Relaxed crystal structures

Ca2FeTaO6 (P21/c), relaxed in r2SCAN+U:
{"group": "P2_1/n", "cell": {"a": 5.428, "b": 5.566, "c": 7.743, "beta": 89.81}, "sites": [["Ca", "4e", 0.9885, 0.0486, 0.2486], ["Fe", "2c", 0, 0.5, 0], ["Ta", "2b", 0.5, 0, 0], ["O", "4e", 0.0894, 0.4728, 0.2523], ["O", "4e", 0.7007, 0.2911, 0.0482], ["O", "4e", 0.2066, 0.2026, 0.9546]]}

AcFeO3 (R-3c), relaxed in r2SCAN+U:
{"group": "R-3c", "cell": {"a": 5.66, "c": 13.728}, "sites": [["Ac", "6a", 0, 0, 0.25], ["Fe", "6b", 0, 0, 0], ["O", "18e", 0.5443, 0, 0.25]]}

Ac2FeAlO6 (Fm-3m), relaxed in r2SCAN+U:
{"group": "Fm-3m", "cell": {"a": 7.845}, "sites": [["Ac", "8c", 0.25, 0.25, 0.25], ["Fe", "4a", 0, 0, 0], ["Al", "4b", 0.5, 0.5, 0.5], ["O", "24e", 0.2566, 0, 0]]}

La4FeAl3O12 (R-3c), relaxed in r2SCAN+U:
{"group": "R-3c", "cell": {"a": 10.864, "c": 13.209}, "sites": [["La", "6a", 0, 0, 0.25], ["La", "18e", 0.5002, 0, 0.25], ["Fe", "6b", 0, 0, 0], ["Al", "18d", 0.5, 0, 0], ["O", "18e", 0.7278, 0, 0.25], ["O", "18e", 0.2275, 0, 0.25], ["O", "36f", 0.7303, 0.5055, 0.2477]]}

Ac4FeAl3O12 (Im-3m), relaxed in r2SCAN+U:
{"group": "Im-3m", "cell": {"a": 7.786}, "sites": [["Ac", "8c", 0.25, 0.25, 0.25], ["Fe", "2a", 0, 0, 0], ["Al", "6b", 0, 0.5, 0.5], ["O", "12e", 0.2576, 0, 0], ["O", "12d", 0.25, 0, 0.5]]}

Ac4FeGa3O12 (R-3c), relaxed in r2SCAN+U:
{"group": "R-3c", "cell": {"a": 11.226, "c": 13.664}, "sites": [["Ac", "6a", 0, 0, 0.25], ["Ac", "18e", 0.4998, 0, 0.25], ["Fe", "6b", 0, 0, 0], ["Ga", "18d", 0.5, 0, 0], ["O", "18e", 0.7322, 0, 0.25], ["O", "18e", 0.2322, 0, 0.25], ["O", "36f", 0.7337, 0.5018, 0.2492]]}

Ac4FeAl3O12 (R-3m), relaxed in r2SCAN+U:
{"group": "R-3m", "cell": {"a": 5.502, "c": 53.994}, "sites": [["Ac", "3a", 0, 0, 0], ["Ac", "6c", 0, 0, 0.1255], ["Ac", "6c", 0, 0, 0.2491], ["Ac", "6c", 0, 0, 0.376], ["Ac", "3b", 0, 0, 0.5], ["Al", "6c", 0, 0, 0.0639], ["Al", "6c", 0, 0, 0.1873], ["Fe", "6c", 0, 0, 0.3115], ["Al", "6c", 0, 0, 0.4382], ["O", "9e", 0.5, 0, 0], ["O", "18h", 0.5001, 0.4999, 0.1255], ["O", "18h", 0.4995, 0.5005, 0.249], ["O", "18h", 0.5051, 0.4949, 0.3766], ["O", "9d", 0.5, 0, 0.5]]}

Ac4FeAl3O12 (R-3m), relaxed in r2SCAN+U:
{"group": "R-3m", "cell": {"a": 5.503, "c": 26.983}, "sites": [["Fe", "3a", 0, 0, 0], ["Al", "6c", 0, 0, 0.2486], ["Al", "3b", 0, 0, 0.5], ["Ac", "6c", 0, 0, 0.1252], ["Ac", "6c", 0, 0, 0.3754], ["O", "18h", 0.4997, 0.5003, 0.1255], ["O", "18h", 0.4955, 0.5045, 0.3768]]}
